Relaxed structures: Ga2S2Se

In Ga2S2Se, every Ga atom was replaced by Al or In. Each began in the structure of Ga2S2Se, and the atoms and the lattice relaxed within its symmetry.

Ga2S2Se (Imm2), relaxed in BEEF-vdW (VASP):
{"group": "Imm2", "cell": {"a": 3.75, "b": 11.647, "c": 5.489}, "sites": [["Ga", "4d", 0, 0.162, 0.0007], ["S", "4d", 0, 0.331, 0.2384], ["Se", "2a", 0, 0, 0.26]]}

Ga2S2Se (Imm2), relaxed in LDA (ABINIT):
{"group": "Imm2", "cell": {"a": 3.636, "b": 11.152, "c": 5.248}, "sites": [["Ga", "4d", 0, 0.162, 0.0013], ["S", "4d", 0, 0.338, 0.2297], ["Se", "2a", 0, 0, 0.2762]]}

Al2S2Se (Imm2), relaxed in BEEF-vdW (VASP):
{"group": "Imm2", "cell": {"a": 3.722, "b": 11.568, "c": 5.466}, "sites": [["Al", "4d", 0, 0.1624, 0.998], ["S", "4d", 0, 0.3255, 0.2462], ["Se", "2a", 0, 0, 0.2499]]}

Al2S2Se (Imm2), relaxed in LDA (ABINIT):
{"group": "Imm2", "cell": {"a": 3.635, "b": 11.181, "c": 5.266}, "sites": [["Al", "4d", 0, 0.1616, 0.001], ["S", "4d", 0, 0.3328, 0.7637], ["Se", "2a", 0, 0, 0.7324]]}

In2S2Se (Imm2), relaxed in BEEF-vdW (VASP):
{"group": "Imm2", "cell": {"a": 4.032, "b": 12.553, "c": 5.79}, "sites": [["In", "4d", 0, 0.1594, 0.9984], ["S", "4d", 0, 0.334, 0.7701], ["Se", "2a", 0, 0, 0.7247]]}

In2S2Se (Imm2), relaxed in LDA (ABINIT):
{"group": "Imm2", "cell": {"a": 3.891, "b": 11.929, "c": 5.454}, "sites": [["In", "4d", 0, 0.1593, 0.9969], ["S", "4d", 0, 0.3437, 0.7837], ["Se", "2a", 0, 0, 0.7005]]}

Al2S2Se (Imm2), held on the lattice of Ga2S2Se, relaxed in BEEF-vdW (VASP):
{"group": "Imm2", "cell": {"a": 3.751, "b": 11.648, "c": 5.49}, "sites": [["Al", "4d", 0, 0.1627, 0.9977], ["S", "4d", 0, 0.3238, 0.2486], ["Se", "2a", 0, 0, 0.2456]]}

Al2S2Se (Imm2), held on the lattice of Ga2S2Se, relaxed in LDA (ABINIT):
{"group": "Imm2", "cell": {"a": 3.636, "b": 11.153, "c": 5.248}, "sites": [["Al", "4d", 0, 0.1616, 0.9989], ["S", "4d", 0, 0.3334, 0.2355], ["Se", "2a", 0, 0, 0.2693]]}
